Relaxed point defects in EuMn7O12 (Im-3)

Each is one defect in a periodic cell, named by the atoms that it adds and removes. Nearby atoms may have rearranged, and its site needn't be the most stable one. Unless it was free, the lattice is the bulk crystal's, which may come from another functional.

One interstitial O atom (Eu3Mn21O37, net moment 61.4 μB), relaxed in r2SCAN with the lattice free:
61
Lattice="0 -7.3458 -0.044 -11.0156 3.6511 -3.7741 -22.0312 14.6045 -15.0966" pbc="T T T"
O -30.714 10.928 -17.526
O -29.372 13.257 -17.471
O -29.372 15.847 -17.524
O -27.095 14.56 -16.45
Mn -25.733 10.929 -15.161
Mn -25.732 7.248 -15.125
Eu -22.087 7.266 -15.086
O -23.361 9.537 -15.131
Mn -22.046 10.953 -15.077
O -23.356 12.357 -15.124
O -24.328 7.267 -13.79
Mn -20.195 12.736 -13.289
Mn -23.901 9.125 -13.245
Mn -20.209 9.101 -13.243
Mn -23.877 12.782 -13.215
O -22.04 5.972 -12.841
O -22.02 8.57 -12.823
O -20.633 10.909 -12.676
O -23.438 10.961 -12.648
Mn -18.356 7.209 -11.657
O -19.673 5.781 -11.602
O -17.039 5.781 -11.602
O -19.682 8.631 -11.488
O -17.031 8.631 -11.488
Mn -21.996 3.596 -11.351
Mn -21.995 7.278 -11.387
Eu -18.356 10.917 -11.357
O -16.153 3.567 -10.068
O -14.762 5.975 -9.973
O -18.356 7.014 -10.024
O -14.674 8.606 -9.95
Mn -16.605 5.551 -9.504
Mn -16.501 9.091 -9.437
O -18.356 2.205 -8.967
O -18.356 4.828 -9.008
O -16.656 7.395 -8.602
O -13.352 2.235 -7.582
O -13.356 5.054 -7.575
Eu -14.625 -0.036 -7.538
O -15.976 2.283 -7.486
Mn -14.666 3.65 -7.529
O -15.958 5.038 -7.517
O -9.544 -0.084 -6.294
O -12.384 -0.035 -6.242
O -10.935 2.324 -6.199
O -11.023 4.955 -6.176
Mn -12.811 1.823 -5.697
Mn -9.092 1.9 -5.73
Mn -9.195 5.44 -5.663
Mn -12.836 5.48 -5.666
O -9.041 3.744 -4.828
Mn -7.341 -3.549 -3.826
Mn -7.341 -0.081 -3.824
O -9.721 -1.368 -3.712
O -9.739 1.387 -3.743
O -5.998 -3.676 -2.43
Mn -5.502 1.782 -1.967
Mn -5.488 -1.852 -1.921
O -3.657 -4.982 -1.519
O -3.677 -2.383 -1.501
O -2.259 0.007 -1.326

One O vacancy (Eu4Mn28O47, net moment 85.6 μB), relaxed in r2SCAN:
79
Lattice="7.4102 7.4102 0 0 -7.4102 7.4102 7.4102 0 -7.4102" pbc="T T T"
O 11.225 2.43 -5.99
O 11.138 5.03 -5.995
Mn 9.354 1.847 -5.581
Mn 12.99 5.581 -5.56
O 7.41 -1.149 -5.26
O 8.79 3.612 -5.008
O 13.446 3.713 -5.003
Mn 3.741 -0.018 -3.715
Mn 11.079 -0.018 -3.715
O 9.74 1.378 -3.74
O 12.399 1.402 -3.717
Eu 11.146 3.705 -3.699
O 9.833 5.979 -3.714
O 12.477 5.987 -3.696
Mn 7.41 -0.047 -3.635
O 8.834 3.724 -2.385
O 13.388 3.666 -2.372
O 7.41 1.362 -2.259
O 7.41 -1.405 -2.164
Mn 9.284 5.556 -1.865
Mn 5.572 -1.895 -1.814
Mn 9.248 -1.895 -1.814
Mn 12.946 1.83 -1.843
Mn 5.578 1.859 -1.846
Mn 9.243 1.859 -1.846
O 11.082 2.379 -1.395
O 11.133 5.011 -1.42
O 2.312 -0.015 -1.321
O 5.147 -0.02 -1.313
O 9.673 -0.02 -1.313
O 12.508 -0.015 -1.321
O 6.089 -2.336 0.044
O 8.731 -2.336 0.044
Mn 3.738 -0.001 -0.009
Eu 7.41 -0.027 0.004
Mn 11.082 -0.001 -0.009
O 6.106 2.301 0.021
O 8.714 2.301 0.021
Mn 3.802 3.72 0
Mn 7.41 3.711 0.013
Mn 11.019 3.72 0
O 6.079 5.109 -0.01
O 8.741 5.109 -0.01
O 6.117 -5.177 0.058
O 8.704 -5.177 0.058
Mn 7.41 -3.743 0.096
O 2.321 0.032 1.307
O 5.141 0.015 1.308
O 9.679 0.015 1.308
O 12.5 0.032 1.307
O 3.595 -4.98 1.42
O 3.682 -2.38 1.415
Mn 5.467 -5.563 1.829
Mn 5.546 -1.874 1.858
Mn 9.275 -1.874 1.858
Mn 1.831 -1.829 1.85
Mn 5.587 1.857 1.86
Mn 9.234 1.857 1.86
O 7.41 -1.358 2.329
O 7.41 1.292 2.299
O 6.031 -3.799 2.402
O 1.375 -3.698 2.407
O 2.421 -6.008 3.693
O 5.08 -6.032 3.67
Eu 3.675 -3.705 3.711
Mn 7.41 -3.661 3.735
O 2.343 -1.424 3.714
O 4.987 -1.431 3.696
Mn 7.41 -0.02 3.709
Mn 7.41 3.651 3.747
O 1.432 -3.744 5.038
O 5.987 -3.686 5.025
O 7.41 -1.321 5.119
O 7.41 1.305 5.107
Mn 5.536 -1.854 5.545
Mn 1.874 -5.58 5.567
O 3.738 -5.031 6.015
O 3.688 -2.4 5.99
Eu 7.41 -0.045 7.308
